Relaxed point defects in NiAu2Hf3Al2Sn (Imm2)

Each is one defect in a periodic cell, named by the atoms that it adds and removes. Nearby atoms may have rearranged, and its site needn't be the most stable one. Unless it was free, the lattice is the bulk crystal's, which may come from another functional.

One Ni vacancy (Al16Au16Hf24Ni7Sn8), relaxed in PBEsol:
71
Lattice="8.6608 0 -6.1937 0 0 -12.3874 17.3216 13.1189 -12.3874" pbc="T T T"
Al 21.637 11.035 -26.282
Au 17.322 8.797 -24.727
Hf 17.322 11.083 -23.373
Hf 21.655 10.983 -23.288
Al 15.163 8.677 -23.187
Al 19.48 8.677 -23.187
Ni 15.158 6.559 -21.731
Au 15.168 10.888 -21.652
Au 19.475 10.888 -21.652
Sn 12.996 6.559 -20.201
Hf 15.156 8.701 -20.195
Hf 19.487 8.701 -20.195
Al 17.322 11.019 -20.104
Al 21.667 11.035 -20.088
Au 17.322 8.791 -18.55
Au 8.661 4.322 -18.533
Au 12.992 4.329 -18.548
Au 12.992 8.79 -18.548
Hf 8.661 2.036 -17.179
Hf 17.322 10.988 -17.104
Hf 21.649 10.983 -17.094
Al 6.502 4.442 -16.993
Al 10.819 4.442 -16.993
Al 15.157 8.67 -16.989
Al 19.486 8.67 -16.989
Hf 8.661 6.559 -16.946
Hf 12.987 6.559 -16.945
Au 6.507 2.231 -15.458
Au 10.814 2.231 -15.458
Ni 10.825 6.559 -15.537
Ni 15.157 6.559 -15.532
Au 15.154 10.904 -15.444
Au 19.489 10.904 -15.444
Hf 6.495 4.418 -14.001
Hf 10.826 4.418 -14.001
Sn 8.661 6.559 -14.008
Sn 12.987 6.559 -14.007
Hf 15.152 8.693 -13.997
Hf 19.492 8.693 -13.997
Al 4.316 2.083 -13.894
Al 8.661 2.1 -13.91
Al 17.322 10.95 -13.925
Hf 2.048 0 -13.772
Hf 6.493 0 -13.846
Ni 4.319 0 -12.444
Au 8.661 4.328 -12.357
Au 12.99 4.329 -12.355
Au 12.99 8.79 -12.355
Sn 2.174 0 -10.896
Sn 6.494 0 -10.906
Hf 4.333 2.136 -10.9
Hf 8.661 2.131 -10.91
Al 6.496 4.449 -10.795
Al 10.825 4.449 -10.795
Hf 12.996 6.559 -10.752
Hf 8.661 6.559 -10.749
Au 6.493 2.215 -9.251
Au 10.828 2.215 -9.251
Ni 10.826 6.559 -9.339
Hf 6.491 4.426 -7.803
Hf 10.831 4.426 -7.803
Sn 8.661 6.559 -7.804
Hf 2.168 0 -7.652
Al 4.345 2.083 -7.701
Al 8.661 2.169 -7.731
Hf 6.613 0 -7.578
Ni 4.342 0 -6.25
Ni 0 0 -6.245
Sn 2.167 0 -4.713
Sn 6.487 0 -4.702
Hf 4.327 2.136 -4.706
